Relaxed point defects in BaSr2Mg2CuLiP4 (P3)

Each is one defect in a periodic cell, named by the atoms that it adds and removes. Nearby atoms may have rearranged, and its site needn't be the most stable one. Unless it was free, the lattice is the bulk crystal's, which may come from another functional.

Mg in place of one P atom (Ba9Cu9Li9Mg19P35Sr18, charge -3), relaxed in r2SCAN:
99
Lattice="11.1529 6.4391 0 0 12.8783 0 0 0 15.8991" pbc="T T T"
Mg 1.222 2.149 0.931
Mg 4.971 4.304 0.921
Mg 1.244 6.42 0.919
Mg 8.676 6.419 0.93
Mg 4.935 8.606 0.93
Mg 1.265 10.748 0.929
Mg 8.68 10.743 0.927
Mg 8.649 15.033 0.918
Mg 4.952 12.858 0.979
P 2.512 4.291 1.663
P 6.181 6.479 1.665
P 2.446 8.551 1.661
P 9.885 8.553 1.676
P 6.235 10.714 1.672
P 2.448 12.912 1.665
P 9.907 12.916 1.66
P 6.175 15.011 1.652
P 9.952 17.163 1.666
Sr 3.703 2.192 3.726
Sr 3.732 6.454 3.703
Sr 0 8.596 3.679
Sr 7.431 8.592 3.708
Ba 11.144 10.731 3.694
Sr 0.032 12.879 3.724
Sr 7.487 12.885 3.734
Ba 7.439 17.169 3.709
Ba 3.703 10.697 3.78
P 1.198 2.187 5.84
Cu 2.474 4.311 5.817
P 4.948 4.358 5.813
P 1.222 6.452 5.83
Cu 6.193 6.458 5.813
P 8.665 6.455 5.842
Cu 2.413 8.544 5.819
P 5.005 8.498 5.816
Cu 9.906 8.594 5.835
P 1.159 10.646 5.827
Cu 6.26 10.613 5.818
P 8.708 10.637 5.831
Cu 2.388 12.92 5.816
Cu 9.971 12.924 5.816
Cu 6.241 15.15 5.842
P 8.78 15.07 5.838
Cu 9.957 17.131 5.817
Mg 4.95 12.904 5.855
Sr 3.685 2.205 7.883
Sr 7.428 8.596 7.922
Sr 3.674 10.67 7.907
Sr 11.134 10.728 7.935
Ba 0.04 12.875 7.941
Ba 7.461 12.87 7.862
Sr 11.144 15.029 7.942
Sr 7.434 17.161 7.924
Ba 3.717 6.445 7.957
Li 4.929 12.884 9.864
Li 1.238 2.147 10.086
P 2.435 4.297 10.102
Li 4.955 4.289 10.081
Li 1.234 6.44 10.076
P 6.208 6.405 10.106
Li 8.679 6.443 10.056
P 2.489 8.605 10.114
Li 4.955 8.595 10.091
P 9.927 8.616 10.095
Li 1.233 10.731 10.103
P 6.158 10.728 10.127
Li 8.656 10.749 10.059
P 9.926 12.845 10.105
Li 8.66 15.012 10.055
P 6.219 15.059 10.129
P 9.87 17.17 10.095
P 2.454 12.84 10.181
Sr -0.001 0.002 12.212
Sr 3.714 6.439 12.205
Ba 7.436 8.586 12.187
Sr 11.143 10.733 12.184
Sr 3.727 10.762 12.178
Sr 7.394 12.881 12.164
Ba 3.731 15 12.171
Ba 11.14 15.023 12.187
Sr 7.433 17.166 12.185
P 1.194 2.158 14.192
P 4.975 4.329 14.185
P 1.25 6.399 14.182
P 8.686 6.402 14.198
P 4.913 8.594 14.189
P 1.26 10.757 14.19
P 8.694 10.764 14.191
P 4.966 12.842 14.213
P 8.631 15.03 14.185
Mg 2.492 4.28 14.953
Mg 6.189 6.461 14.958
Mg 2.46 8.575 14.955
Mg 9.896 8.578 14.963
Mg 6.207 10.728 14.97
Mg 2.473 12.897 14.966
Mg 9.906 12.895 14.95
Mg 6.173 15.012 14.96
Mg 9.931 17.159 14.96

Mg in place of one P atom (Ba9Cu9Li9Mg19P35Sr18, charge +2, atomic moments summing to 0.4 μB), loosely relaxed in r2SCAN:
99
Lattice="11.1529 6.4391 0 0 12.8783 0 0 0 15.8991" pbc="T T T"
Mg 1.217 2.158 0.889
Mg 4.978 4.311 0.887
Mg 1.244 6.42 0.882
Mg 8.678 6.423 0.871
Mg 4.947 8.593 0.882
Mg 1.253 10.748 0.887
Mg 8.701 10.735 0.876
Mg 4.966 12.855 0.924
Mg 8.663 15.038 0.89
P 2.516 4.303 1.649
P 6.179 6.481 1.65
P 9.916 12.913 1.647
P 2.457 8.552 1.662
P 9.894 8.553 1.651
P 6.247 10.723 1.673
P 2.468 12.918 1.695
P 6.175 14.991 1.687
P 9.96 17.17 1.652
Sr 3.652 2.256 3.551
Ba 0.014 4.288 3.648
Ba 7.456 4.326 3.601
Sr 3.717 6.434 3.644
Sr 11.128 6.448 3.619
Sr 7.462 8.559 3.581
Ba 3.697 10.66 3.604
Sr 7.563 12.857 3.567
Sr 11.146 15.019 3.616
P 1.259 2.139 5.809
P 4.927 4.244 5.804
Cu 2.491 4.278 5.808
P 8.655 6.448 5.814
P 1.222 6.457 5.814
Cu 6.252 6.522 5.812
Cu 2.42 8.566 5.81
P 4.969 8.558 5.821
Cu 9.885 8.565 5.807
Cu 6.357 10.477 5.771
P 1.201 10.671 5.82
P 8.69 10.671 5.804
Mg 4.957 12.871 5.843
Cu 9.959 12.927 5.803
P 8.713 15.015 5.815
Cu 6.366 15.295 5.819
Cu 9.929 17.178 5.81
Cu 2.226 12.877 5.853
Sr 7.448 4.335 8.033
Ba 3.715 6.426 7.979
Ba 11.111 6.443 8.023
Sr 7.454 8.568 8.014
Sr 11.147 10.721 7.963
Ba 7.534 12.856 8.014
Sr 11.147 15.022 7.991
Sr 3.629 2.247 8.055
Sr 3.634 10.613 8.071
P 6.147 10.729 10.024
Li 4.948 12.879 10.021
P 6.197 15.047 10.021
Li 1.214 2.147 10.139
P 2.431 4.292 10.079
Li 4.959 4.307 10.129
Li 1.236 6.432 10.107
P 6.212 6.407 10.088
P 2.483 8.601 10.087
Li 4.957 8.566 10.128
P 9.923 8.619 10.091
Li 1.215 10.74 10.141
Li 8.677 10.728 10.128
P 2.489 12.844 10.067
P 9.927 12.849 10.074
Li 8.658 15.037 10.115
P 9.868 17.166 10.085
Li 8.675 6.445 10.163
Sr 0.003 0.004 12.231
Sr 0.003 4.294 12.213
Sr 7.429 4.289 12.215
Sr 3.714 6.437 12.223
Ba 7.425 8.603 12.203
Sr 3.721 10.75 12.21
Sr 7.412 12.885 12.219
Ba 3.729 15.013 12.196
Ba 11.146 15.032 12.206
P 1.202 2.146 14.178
P 4.982 4.323 14.175
P 1.26 6.403 14.172
P 8.692 6.402 14.162
P 4.911 8.596 14.17
P 1.267 10.772 14.175
P 8.696 10.773 14.165
P 4.975 12.84 14.195
P 8.623 15.026 14.176
Mg 2.497 4.28 14.929
Mg 6.195 6.462 14.927
Mg 2.461 8.583 14.931
Mg 9.896 8.58 14.927
Mg 6.213 10.724 14.946
Mg 9.917 12.9 14.928
Mg 9.93 17.159 14.931
Mg 2.491 12.9 14.951
Mg 6.173 15.011 14.95

Mg in place of one P atom (Ba9Cu9Li9Mg19P35Sr18, charge -2, atomic moments summing to 0.3 μB), relaxed in r2SCAN:
99
Lattice="11.1529 6.4391 0 0 12.8783 0 0 0 15.8991" pbc="T T T"
Mg 1.226 2.153 0.925
Mg 4.973 4.306 0.915
Mg 1.245 6.424 0.922
Mg 8.678 6.421 0.926
Mg 4.938 8.605 0.933
Mg 8.686 10.747 0.922
Mg 1.267 10.75 0.934
Mg 4.963 12.866 0.947
Mg 8.652 15.034 0.913
P 2.515 4.294 1.671
P 6.183 6.479 1.674
P 2.453 8.557 1.684
P 9.89 8.557 1.678
P 6.238 10.725 1.674
P 2.465 12.918 1.676
P 9.908 12.92 1.666
P 6.177 15.01 1.656
P 9.955 17.165 1.676
Sr 3.706 2.196 3.715
Ba 7.439 4.294 3.694
Sr 3.73 6.451 3.71
Sr 0.003 8.598 3.683
Sr 7.431 8.592 3.704
Ba 11.146 10.728 3.696
Sr 0.017 12.875 3.722
Sr 7.501 12.882 3.721
Ba 3.719 10.719 3.759
P 1.205 2.172 5.843
Cu 2.478 4.293 5.819
P 4.953 4.328 5.82
P 1.217 6.452 5.827
Cu 6.196 6.456 5.82
P 8.66 6.456 5.835
Cu 2.406 8.549 5.813
P 4.999 8.503 5.807
Cu 9.904 8.591 5.827
Cu 6.261 10.609 5.823
P 8.703 10.642 5.836
P 1.161 10.66 5.8
Cu 2.364 12.908 5.841
Cu 9.959 12.922 5.824
Cu 6.258 15.159 5.809
Cu 9.944 17.135 5.826
Mg 4.95 12.898 5.879
P 8.757 15.064 5.854
Sr 3.68 2.2 7.913
Ba 3.718 6.437 7.949
Sr 7.43 8.599 7.931
Sr 3.669 10.655 7.925
Sr 11.132 10.725 7.938
Ba 7.444 12.866 7.883
Sr 11.133 15.025 7.942
Sr 7.435 17.166 7.936
Ba 0.026 12.877 7.953
Li 4.926 12.877 9.896
Li 1.231 2.147 10.092
P 2.433 4.295 10.093
Li 4.956 4.292 10.085
Li 1.234 6.438 10.072
P 6.208 6.405 10.092
Li 8.675 6.442 10.067
P 2.486 8.602 10.099
Li 4.953 8.589 10.091
P 9.924 8.614 10.088
Li 1.23 10.73 10.104
P 6.155 10.723 10.117
Li 8.657 10.745 10.065
P 9.927 12.843 10.092
Li 8.659 15.012 10.055
P 6.215 15.059 10.113
P 9.869 17.167 10.082
P 2.453 12.839 10.163
Sr 3.711 6.442 12.201
Sr 11.152 6.44 12.21
Ba 7.434 8.585 12.187
Sr 11.144 10.736 12.183
Sr 3.724 10.755 12.179
Sr 7.402 12.88 12.166
Ba 3.724 15.008 12.172
Ba 11.144 15.022 12.183
Sr 7.435 17.167 12.183
P 1.197 2.157 14.193
P 4.977 4.33 14.181
P 1.252 6.404 14.188
P 8.687 6.401 14.197
P 4.914 8.594 14.193
P 1.262 10.76 14.195
P 8.697 10.763 14.189
P 4.97 12.844 14.2
P 8.634 15.032 14.184
Mg 9.908 12.899 14.95
Mg 2.494 4.284 14.952
Mg 6.19 6.462 14.958
Mg 2.462 8.579 14.96
Mg 9.898 8.578 14.959
Mg 6.209 10.73 14.964
Mg 2.48 12.898 14.964
Mg 6.177 15.015 14.954
Mg 9.933 17.161 14.96

Mg in place of one Cu atom (Ba9Cu8Li9Mg19P36Sr18, charge +1), loosely relaxed in r2SCAN:
99
Lattice="11.1529 6.4391 0 0 12.8783 0 0 0 15.8991" pbc="T T T"
Mg 1.219 2.158 0.917
Mg 4.977 4.31 0.886
Mg 1.238 6.417 0.898
Mg 8.66 6.417 0.885
Mg 4.943 8.583 0.889
Mg 1.253 10.74 0.917
Mg 8.693 10.747 0.898
Mg 4.96 12.857 0.918
Mg 8.656 15.031 0.897
P 2.521 4.294 1.667
P 6.176 6.472 1.664
P 2.453 8.545 1.664
P 9.88 8.553 1.665
P 6.242 10.722 1.662
P 2.455 12.916 1.731
P 9.897 12.917 1.667
P 6.175 14.995 1.664
P 9.946 17.164 1.663
Sr 3.759 2.216 3.594
Sr 11.048 6.436 3.6
Ba 3.765 10.65 3.619
Sr 11.146 15.014 3.648
Sr 3.714 6.44 3.677
Sr 7.429 8.586 3.65
Ba 11.146 10.742 3.668
Sr 7.451 12.874 3.67
Ba 7.44 17.163 3.669
Cu 2.498 4.281 5.813
P 4.94 4.26 5.807
P 1.226 6.46 5.816
Cu 6.211 6.466 5.808
P 8.649 6.462 5.795
Cu 2.448 8.563 5.813
P 4.993 8.576 5.825
Cu 9.849 8.589 5.81
P 1.195 10.653 5.813
Cu 6.235 10.676 5.809
P 8.656 10.693 5.816
P 4.999 12.895 5.783
Cu 9.934 12.916 5.81
Cu 6.176 15.033 5.809
P 8.703 15.025 5.82
Cu 9.911 17.135 5.807
P 1.236 2.19 5.853
Mg 2.481 12.878 5.862
Sr 3.778 2.25 8.027
Sr 7.433 4.296 7.955
Ba 3.723 6.437 7.958
Ba 11.036 6.437 8.005
Sr 7.435 8.581 7.96
Sr 3.786 10.623 8.036
Sr 11.145 10.752 7.954
Ba 7.453 12.877 7.955
Sr 11.148 15.014 7.957
P 2.513 12.855 9.94
Li 1.239 2.153 10.039
P 2.45 4.295 10.076
Li 4.973 4.319 10.136
Li 1.249 6.443 10.092
P 6.22 6.409 10.078
Li 8.659 6.44 10.134
P 2.504 8.614 10.084
Li 4.972 8.563 10.134
P 9.931 8.615 10.084
Li 1.247 10.743 10.054
P 6.168 10.725 10.074
Li 8.68 10.738 10.094
P 9.938 12.85 10.073
Li 4.973 12.88 10.052
Li 8.675 15.029 10.09
P 6.217 15.06 10.076
P 9.878 17.171 10.078
Sr 0.002 0.003 12.213
Sr 0.004 4.293 12.197
Sr 3.713 6.439 12.219
Ba 0.004 8.594 12.193
Ba 7.439 8.598 12.203
Sr 3.722 10.736 12.199
Sr 7.438 12.878 12.212
Ba 3.708 15.011 12.187
Sr 7.44 17.166 12.205
P 1.201 2.141 14.192
P 4.977 4.321 14.165
P 1.257 6.401 14.179
P 8.695 6.401 14.17
P 4.913 8.589 14.172
P 1.268 10.774 14.187
P 8.7 10.768 14.179
P 4.967 12.84 14.19
P 8.633 15.027 14.177
Mg 2.493 4.279 14.941
Mg 6.195 6.455 14.932
Mg 2.459 8.578 14.941
Mg 9.897 8.578 14.942
Mg 6.212 10.721 14.941
Mg 9.917 12.899 14.94
Mg 6.177 15.014 14.94
Mg 9.93 17.16 14.941
Mg 2.481 12.898 14.965

Cu in place of one P atom (Ba9Cu10Li9Mg18P35Sr18, charge -2), loosely relaxed in r2SCAN:
99
Lattice="11.1529 6.4391 0 0 12.8783 0 0 0 15.8991" pbc="T T T"
Mg 1.229 2.159 0.934
Mg 4.975 4.304 0.919
Mg 1.249 6.428 0.935
Mg 8.679 6.427 0.924
Mg 4.942 8.619 0.944
Mg 8.69 10.749 0.924
Mg 1.277 10.753 0.949
Mg 4.967 12.871 0.943
Mg 8.654 15.034 0.919
P 2.525 4.292 1.682
P 6.182 6.481 1.673
P 2.468 8.571 1.707
P 9.892 8.556 1.683
P 6.244 10.734 1.67
P 2.469 12.926 1.686
P 9.904 12.92 1.676
P 6.182 15.012 1.658
P 9.958 17.171 1.674
Ba 0.003 4.292 3.702
Sr 3.727 6.459 3.708
Sr 0.003 8.596 3.68
Sr 7.414 8.608 3.709
Sr 0.03 12.87 3.737
Ba 7.442 17.171 3.684
Ba 3.799 10.866 3.845
Sr 7.441 12.874 3.757
Sr 3.742 15.025 3.754
Cu 6.236 15.123 5.729
Cu 2.484 4.278 5.822
P 4.951 4.286 5.834
P 1.213 6.459 5.825
Cu 6.206 6.458 5.818
P 8.661 6.455 5.837
P 4.989 8.489 5.79
Cu 2.416 8.558 5.796
Cu 9.906 8.59 5.829
P 8.712 10.649 5.845
P 1.162 10.661 5.772
Cu 6.24 10.654 5.833
Cu 4.966 12.821 5.844
Cu 9.939 12.914 5.835
Cu 9.941 17.134 5.824
P 1.221 2.171 5.851
Cu 2.45 12.931 5.915
P 8.734 15.054 5.877
Ba 7.303 12.874 7.805
Sr 7.44 4.295 7.919
Ba 3.715 6.435 7.945
Sr 7.422 8.613 7.923
Sr 3.699 10.686 7.872
Sr 11.132 10.73 7.94
Sr 3.712 15.008 7.861
Sr 11.135 15.022 7.939
Ba 0.036 12.873 7.95
Li 8.645 10.752 10.035
Li 4.917 12.861 10.002
Li 8.643 14.998 10.006
Li 1.236 2.146 10.073
P 2.429 4.292 10.086
Li 4.944 4.284 10.05
Li 1.226 6.436 10.068
P 6.205 6.401 10.094
Li 8.673 6.443 10.064
P 2.483 8.599 10.103
Li 4.945 8.593 10.08
P 9.922 8.615 10.088
Li 1.238 10.725 10.086
P 6.148 10.726 10.116
P 9.909 12.843 10.065
P 6.19 15.041 10.072
P 9.863 17.162 10.083
P 2.458 12.838 10.16
Ba 3.712 2.142 12.185
Sr 3.714 6.436 12.201
Ba 7.432 8.594 12.191
Sr 3.717 10.744 12.193
Sr 11.141 10.729 12.185
Sr 0.001 12.878 12.21
Sr 7.414 12.871 12.17
Ba 11.133 15.025 12.186
Sr 7.431 17.163 12.178
P 1.196 2.154 14.199
P 4.976 4.332 14.183
P 1.257 6.409 14.196
P 8.691 6.402 14.194
P 4.913 8.593 14.198
P 1.262 10.765 14.204
P 8.7 10.768 14.19
P 4.975 12.847 14.199
P 8.632 15.028 14.184
Mg 2.492 4.284 14.96
Mg 6.193 6.463 14.959
Mg 2.462 8.584 14.972
Mg 9.898 8.582 14.962
Mg 6.213 10.729 14.962
Mg 2.484 12.902 14.967
Mg 9.915 12.899 14.958
Mg 6.178 15.022 14.954
Mg 9.933 17.159 14.961

Cu in place of one P atom (Ba9Cu10Li9Mg18P35Sr18, charge -1, atomic moments summing to 0.4 μB), loosely relaxed in r2SCAN:
99
Lattice="11.1529 6.4391 0 0 12.8783 0 0 0 15.8991" pbc="T T T"
Mg 1.227 2.158 0.924
Mg 4.973 4.304 0.916
Mg 1.248 6.428 0.927
Mg 8.678 6.426 0.913
Mg 4.94 8.615 0.933
Mg 8.69 10.745 0.916
Mg 1.274 10.751 0.937
Mg 4.963 12.867 0.935
Mg 8.655 15.033 0.918
P 2.523 4.293 1.682
P 6.18 6.483 1.677
P 2.467 8.57 1.706
P 9.891 8.553 1.68
P 6.241 10.732 1.673
P 2.467 12.922 1.687
P 9.903 12.918 1.676
P 6.178 15.005 1.671
P 9.961 17.173 1.68
Ba 7.446 4.303 3.667
Sr 3.721 6.455 3.703
Sr 0.002 8.586 3.67
Sr 7.427 8.607 3.696
Ba 11.151 10.728 3.698
Sr 0.024 12.885 3.723
Sr 7.443 12.859 3.726
Sr 3.725 15.022 3.724
Ba 3.777 10.832 3.808
P 1.218 2.168 5.848
Cu 2.478 4.275 5.821
P 4.936 4.26 5.83
P 8.657 6.444 5.832
P 1.215 6.46 5.825
Cu 6.213 6.46 5.823
P 4.99 8.504 5.81
Cu 2.418 8.56 5.808
Cu 9.901 8.586 5.831
P 8.71 10.647 5.845
P 1.173 10.662 5.814
Cu 6.262 10.655 5.812
Cu 4.953 12.798 5.835
Cu 9.938 12.907 5.828
P 8.71 15.026 5.846
Cu 6.277 15.181 5.763
Cu 9.932 17.132 5.825
Cu 2.434 12.951 5.879
Sr 3.691 2.142 7.907
Sr 7.431 8.6 7.936
Sr 3.715 10.712 7.896
Sr 11.133 10.727 7.946
Ba 7.347 12.861 7.863
Sr 7.435 4.306 7.961
Ba 3.708 6.437 7.958
Ba 0.015 12.878 7.959
Sr 11.143 15.016 7.958
Li 4.929 12.87 10.029
Li 8.648 15.006 10.036
Li 1.231 2.147 10.084
P 2.43 4.289 10.08
Li 4.945 4.29 10.069
Li 1.226 6.432 10.079
P 6.207 6.404 10.087
Li 8.674 6.446 10.082
P 2.484 8.604 10.086
Li 4.946 8.593 10.076
P 9.922 8.615 10.089
Li 1.239 10.73 10.079
P 6.15 10.728 10.096
Li 8.654 10.745 10.057
P 2.469 12.841 10.129
P 9.911 12.845 10.063
P 6.193 15.045 10.063
P 9.865 17.163 10.076
Sr 0.002 0.001 12.208
Ba 3.713 2.148 12.183
Sr 3.712 6.439 12.203
Ba 7.431 8.595 12.188
Sr 3.716 10.741 12.19
Sr 11.145 10.731 12.19
Sr 7.419 12.875 12.181
Ba 11.14 15.028 12.185
Sr 7.431 17.166 12.186
P 1.198 2.153 14.193
P 4.977 4.33 14.183
P 1.258 6.41 14.193
P 8.69 6.402 14.187
P 4.912 8.592 14.193
P 1.261 10.766 14.196
P 8.698 10.768 14.186
P 4.974 12.846 14.196
P 8.632 15.03 14.186
Mg 2.493 4.285 14.956
Mg 6.193 6.464 14.957
Mg 2.462 8.585 14.967
Mg 9.897 8.58 14.955
Mg 6.211 10.727 14.959
Mg 2.482 12.9 14.964
Mg 9.915 12.9 14.955
Mg 6.178 15.02 14.957
Mg 9.932 17.161 14.959

Cu in place of one Ba atom (Ba8Cu10Li9Mg18P36Sr18, charge -1), relaxed in r2SCAN:
99
Lattice="11.1529 6.4391 0 0 12.8783 0 0 0 15.8991" pbc="T T T"
Mg 1.255 2.16 0.881
Mg 4.959 4.274 0.881
Mg 1.231 6.431 0.911
Mg 8.674 6.423 0.877
Mg 4.944 8.593 0.879
Mg 1.251 10.731 0.908
Mg 8.687 10.739 0.878
Mg 4.939 12.887 0.881
Mg 8.672 15.035 0.911
P 6.173 6.459 1.629
P 9.907 8.554 1.629
P 6.225 10.742 1.628
P 2.516 4.298 1.661
P 2.459 8.553 1.664
P 2.455 12.908 1.66
P 9.893 12.91 1.663
P 6.182 14.99 1.663
P 9.954 17.171 1.663
Sr 7.432 8.586 3.642
Sr 3.715 2.147 3.666
Ba 0.005 4.303 3.681
Sr 3.709 6.439 3.69
Ba 3.713 10.723 3.681
Sr 0.004 12.876 3.69
Sr 7.437 12.886 3.69
Sr 11.15 15.021 3.681
Ba 7.447 17.162 3.681
P 1.274 2.136 5.778
Cu 2.5 4.253 5.807
P 4.934 4.257 5.773
P 1.225 6.459 5.809
Cu 6.22 6.478 5.796
P 8.65 6.467 5.803
Cu 2.453 8.583 5.823
P 4.995 8.579 5.809
Cu 9.857 8.583 5.796
P 1.219 10.703 5.809
Cu 6.22 10.681 5.795
P 8.652 10.691 5.8
Cu 2.495 12.911 5.808
P 4.937 12.904 5.772
Cu 9.923 12.894 5.823
Cu 6.15 15.02 5.808
P 8.7 15.012 5.815
Cu 9.922 17.147 5.824
Sr 0.001 8.586 7.906
Ba 0.01 0.054 7.972
Sr 3.716 2.147 7.992
Sr 0.029 4.24 7.988
Sr 7.374 4.293 7.989
Ba 3.756 6.403 7.973
Sr 7.436 8.587 7.956
Sr 3.748 10.784 7.987
Ba 7.382 12.86 7.973
P 2.398 4.344 9.98
Li 1.23 6.463 10.008
Li 1.228 10.717 10.009
P 2.474 12.784 9.988
Li 8.7 15.027 10.005
P 6.281 15.066 9.987
P 9.881 17.171 10.05
P 6.195 6.386 10.125
Li 8.674 6.439 10.108
P 2.494 8.612 10.057
Li 4.955 8.592 10.106
P 9.96 8.613 10.123
Li 8.681 10.737 10.107
P 6.151 10.757 10.117
P 9.931 12.852 10.053
Li 1.57 2.127 10.42
Li 4.781 4.029 10.418
Li 4.807 13.178 10.421
Sr 0.062 4.298 12.138
Sr 3.69 10.785 12.14
Sr 7.413 12.933 12.148
Sr 7.409 17.121 12.141
Sr 3.683 6.395 12.152
Ba -0.001 8.59 12.159
Ba 7.433 8.591 12.194
Sr 0.058 12.873 12.15
Cu 3.719 15.024 13.854
P 1.318 2.154 14.121
P 4.92 4.224 14.123
P 4.917 12.947 14.119
P 1.25 6.416 14.177
P 8.7 6.393 14.157
P 4.904 8.588 14.159
P 1.258 10.757 14.173
P 8.705 10.777 14.156
P 8.647 15.031 14.177
Mg 2.471 4.327 14.929
Mg 6.176 6.42 14.904
Mg 2.461 8.578 14.929
Mg 9.939 8.579 14.904
Mg 6.191 10.759 14.902
Mg 2.456 12.859 14.928
Mg 9.915 12.899 14.929
Mg 6.228 15.016 14.93
Mg 9.931 17.162 14.929

Cu in place of one Sr atom (Ba9Cu10Li9Mg18P36Sr17, charge -1), relaxed in r2SCAN:
99
Lattice="11.1529 6.4391 0 0 12.8783 0 0 0 15.8991" pbc="T T T"
Mg 1.213 2.179 0.904
Mg 4.987 4.325 0.919
Mg 1.242 6.442 0.913
Mg 8.674 6.441 0.922
Mg 4.955 8.608 0.922
Mg 1.257 10.755 0.894
Mg 8.712 10.77 0.94
Mg 4.97 12.858 0.899
Mg 8.667 15.047 0.914
P 2.525 4.306 1.674
P 6.184 6.484 1.697
P 2.468 8.573 1.668
P 9.901 8.58 1.694
P 6.251 10.752 1.695
P 2.46 12.92 1.654
P 9.904 12.929 1.703
P 6.172 14.993 1.682
P 9.95 17.189 1.663
Sr 3.672 14.989 3.548
Sr 11.127 6.443 3.676
Sr 0.008 8.62 3.661
Sr 7.442 8.6 3.667
Ba 3.726 10.739 3.69
Ba 0.1 4.336 3.786
Sr 3.669 6.429 3.751
Sr 7.439 12.954 3.769
Ba 7.418 17.104 3.758
P 1.209 2.031 5.805
P 4.944 4.373 5.808
Cu 6.226 6.529 5.848
P 8.642 6.481 5.806
P 1.165 6.609 5.824
Cu 2.39 8.641 5.812
P 4.981 8.588 5.833
Cu 9.851 8.611 5.823
P 1.213 10.73 5.782
P 8.653 10.748 5.827
Cu 2.342 12.82 5.83
Cu 9.948 12.986 5.829
P 8.825 15.064 5.838
Cu 9.976 17.147 5.804
Cu 6.253 10.646 5.862
P 4.726 12.893 5.956
Cu 2.876 3.51 6.14
Cu 5.21 15.076 6.218
Sr 0.057 4.365 7.906
Ba 3.628 6.399 7.929
Ba 7.378 13.024 7.891
Cu 3.497 13.714 7.865
Sr 7.442 17.136 7.928
Ba 11.117 6.441 7.954
Sr 0.008 8.633 7.952
Sr 7.452 8.598 7.964
Sr 3.734 10.635 7.955
Li 1.473 2.237 9.732
Li 4.859 4.106 9.772
P 2.593 12.899 9.876
Li 5.023 12.98 9.922
P 6.215 6.392 10.006
Li 4.98 8.571 10.048
P 9.982 8.649 10.035
P 6.19 10.743 10.038
Li 8.699 10.785 9.996
P 9.939 12.889 10.036
Li 1.225 6.523 10.12
Li 8.681 6.46 10.052
P 2.517 8.661 10.103
Li 1.279 10.783 10.054
Li 8.743 15.06 10.111
P 9.923 17.217 10.103
P 2.406 4.429 10.2
P 6.343 15.065 10.216
Ba 3.741 2.192 12.115
Sr 0.02 4.304 12.147
Sr 0.006 0.084 12.159
Sr 7.412 4.323 12.159
Sr 3.758 6.413 12.16
Ba 0.012 8.619 12.207
Ba 7.465 8.613 12.163
Sr 3.785 10.76 12.156
Sr 7.462 12.901 12.175
P 1.213 2.171 14.184
P 4.991 4.339 14.203
P 1.269 6.429 14.197
P 8.708 6.439 14.18
P 4.942 8.615 14.181
P 1.283 10.806 14.153
P 8.711 10.784 14.196
P 4.986 12.86 14.178
P 8.647 15.047 14.201
Mg 2.506 4.305 14.937
Mg 6.21 6.476 14.948
Mg 2.487 8.6 14.932
Mg 2.497 12.926 14.934
Mg 6.188 15.033 14.936
Mg 9.931 17.192 14.93
Mg 9.904 8.608 14.954
Mg 6.236 10.741 14.95
Mg 9.927 12.913 14.954

Cu in place of one Mg atom (Ba9Cu10Li9Mg17P36Sr18, charge -1), relaxed in r2SCAN:
99
Lattice="11.1529 6.4391 0 0 12.8783 0 0 0 15.8991" pbc="T T T"
Mg 1.235 2.189 0.91
Mg 4.942 4.312 0.909
Mg 8.677 6.421 0.91
Mg 4.91 8.588 0.911
Mg 1.268 10.71 0.908
Mg 8.711 10.772 0.91
Mg 4.958 12.862 0.914
Mg 8.681 15.005 0.913
Cu 1.242 6.436 1.246
P 2.485 4.358 1.67
P 6.181 6.477 1.679
P 2.421 8.493 1.682
P 9.89 8.554 1.679
P 6.238 10.731 1.676
P 2.46 12.918 1.677
P 9.972 12.917 1.673
P 6.172 14.994 1.676
P 9.957 17.169 1.675
Sr 3.702 2.163 3.646
Ba 0.018 4.319 3.646
Sr 3.671 6.44 3.638
Sr 0.015 8.545 3.618
Sr 11.151 6.439 3.677
Sr 7.431 8.587 3.654
Ba 3.709 10.705 3.659
Sr 7.454 12.88 3.671
Ba 7.44 17.164 3.674
P 1.268 2.142 5.813
Cu 2.492 4.26 5.81
P 4.936 4.259 5.81
P 1.215 6.459 5.835
Cu 6.201 6.471 5.796
P 8.651 6.465 5.804
Cu 2.427 8.58 5.807
P 4.988 8.581 5.817
Cu 9.879 8.595 5.799
P 1.22 10.695 5.809
Cu 6.209 10.697 5.797
P 8.656 10.7 5.81
Cu 2.497 12.907 5.795
P 4.931 12.899 5.798
Cu 9.93 12.906 5.811
Cu 6.14 15.019 5.797
P 8.707 15.017 5.818
Cu 9.947 17.108 5.798
Sr 3.716 2.146 7.941
Sr 0.004 4.305 7.939
Sr 7.437 4.299 7.927
Ba 3.712 6.445 7.939
Ba 11.148 6.441 7.931
Sr 0.006 8.575 7.944
Sr 7.436 8.588 7.934
Sr 3.718 10.737 7.936
Ba 7.421 12.881 7.939
P 2.449 4.279 10.024
P 2.499 8.628 10.042
P 9.927 12.852 10.042
P 9.871 17.177 10.041
Li 1.236 2.147 10.062
Li 4.961 4.3 10.061
Li 1.248 6.44 10.127
P 6.219 6.413 10.064
Li 8.677 6.446 10.073
Li 4.956 8.595 10.061
P 9.926 8.614 10.063
Li 1.239 10.746 10.061
P 6.16 10.733 10.067
Li 8.674 10.744 10.065
P 2.495 12.851 10.077
Li 4.96 12.884 10.105
Li 8.669 15.029 10.059
P 6.212 15.057 10.078
Sr 0.003 0.003 12.212
Ba 3.707 2.178 12.212
Sr 0.004 4.297 12.182
Sr 7.438 4.295 12.196
Sr 3.723 6.445 12.197
Ba 7.431 8.603 12.197
Sr 3.708 10.718 12.215
Sr 7.461 12.883 12.231
Ba 11.15 15.048 12.179
P 1.266 6.397 13.987
P 1.196 2.161 14.191
P 4.977 4.336 14.188
P 8.693 6.405 14.18
P 4.905 8.583 14.192
P 1.265 10.749 14.191
P 8.714 10.776 14.19
P 4.976 12.842 14.184
P 8.649 15.02 14.194
Mg 2.429 4.404 14.993
Mg 6.195 6.461 14.954
Mg 2.398 8.445 14.996
Mg 9.899 8.585 14.953
Mg 6.218 10.715 14.956
Mg 2.468 12.897 14.955
Mg 10.071 12.891 14.994
Mg 6.188 15.028 14.954
Mg 9.933 17.158 14.951
